Relaxed structures from a DFT study of the reaction O-SiCl3* + H2O + H2O → O-SiCl2(OH)* + HCl + H2O (co-reactant's ligand exchange; following O-H* + SiCl4 → O-SiCl3* + HCl; the grafted Si is bonded to one O of the surface) on α-cristobalite SiO2(101) with 4.9 single silanols per nm²

They can include metastable forms and reference structures, such as a clean host or a free molecule. Learned potentials proposed many of the starting structures, and made any amorphous part.

A slab (Cl2H16O65Si33), relaxed in r2SCAN+rVV10 with the first 40 atoms held:
116
Lattice="12.8567 0 0 -2.0524 12.6918 0 0 0 25" pbc="T T F"
H 7.08 2.814 6
H 3.353 5.987 6
H -0.375 9.16 6
H 8.755 12.333 6
H 1.73 0.184 6.474
H 10.859 3.357 6.474
H 7.132 6.53 6.474
H 3.405 9.703 6.474
O 5.86 1.102 7.332
O 2.133 4.275 7.332
O 11.262 7.448 7.332
O 7.535 10.621 7.332
Si 6.589 2.542 7.355
Si 2.862 5.715 7.355
Si -0.866 8.888 7.355
Si 8.264 12.061 7.355
Si 2.254 0.294 7.843
O 9.266 0.518 7.774
Si 11.383 3.467 7.843
O 5.539 3.691 7.774
Si 7.656 6.64 7.843
O 1.812 6.864 7.774
Si 3.929 9.813 7.843
O 10.942 10.037 7.774
O 0 2.816 7.898
O 9.129 5.989 7.898
O 5.402 9.162 7.898
O 1.675 12.335 7.898
Si 5.232 0.017 8.345
O 2.383 1.84 8.29
Si 1.505 3.19 8.345
O 11.512 5.013 8.29
Si 10.634 6.363 8.345
O 7.785 8.186 8.29
Si 6.907 9.536 8.345
O 4.058 11.358 8.29
O 7.806 2.577 8.414
O 4.078 5.75 8.414
O 0.351 8.923 8.414
O 9.48 12.096 8.414
Si 1.648 8.063 8.848
Si 10.774 11.238 8.846
Si 9.108 1.719 8.85
O 10.408 2.677 8.862
Si 5.379 4.892 8.852
O 6.679 5.849 8.863
O 2.95 9.02 8.868
O -0.773 12.186 8.867
O 5.259 0.634 9.839
O 1.546 3.824 9.827
O 10.677 7.016 9.818
O 6.91 10.176 9.827
O 8.938 1.143 10.346
O 5.204 4.312 10.35
O 1.445 7.467 10.34
O 10.519 10.663 10.33
O 9.25 5.339 11.222
Si 4.647 0.416 11.314
O 0.15 2.141 11.269
Si 0.915 3.565 11.284
Si 10.022 6.759 11.265
O 5.497 8.534 11.296
Si 6.288 9.948 11.297
O 1.785 11.701 11.321
O -0.1 4.775 11.629
O 9.004 7.953 11.623
O 3.638 1.628 11.66
O 5.285 11.157 11.667
Si 11.074 10.827 11.838
Si 9.462 1.361 11.864
Si 5.725 4.532 11.869
Si 1.969 7.664 11.855
O -0.31 10.163 11.912
O 10.929 0.725 12.077
O 7.196 3.908 12.088
O 3.434 7.037 12.061
O 9.6 2.929 12.225
O 5.84 6.099 12.23
O 2.079 9.229 12.243
O -1.605 12.381 12.249
Si 1.194 10.578 12.305
O 5.807 0.417 12.435
Si 12.473 1.072 12.374
O 2.082 3.605 12.402
Si 8.739 4.288 12.351
O 11.195 6.766 12.383
Si 4.966 7.449 12.38
O 7.483 9.959 12.383
O 8.415 0.621 12.836
Si 3.415 2.775 12.785
O 4.691 3.763 12.846
Si -0.351 5.904 12.757
Si 8.78 9.081 12.768
O 10.075 10.053 12.841
Si 5.111 12.295 12.817
O 0.92 6.921 12.86
O 8.938 4.96 13.822
O 1.268 11.142 13.833
O -0.188 1.723 13.852
O 5.049 8.059 13.878
O 3.078 2.129 14.238
H 9.823 4.889 14.201
O -0.687 5.222 14.194
H 5.923 8.234 14.245
O 8.427 8.385 14.191
H 0.656 1.554 14.288
O 5.027 11.686 14.305
H -0.242 4.4 14.42
H 8.815 7.526 14.387
H 0.597 8.274 14.53
H 4.333 11.064 14.544
H 3.75 1.603 14.676
O 0.167 8.986 15.021
Si 0.891 10.409 15.23
Cl -0.402 11.592 16.238
Cl 2.629 10.229 16.285
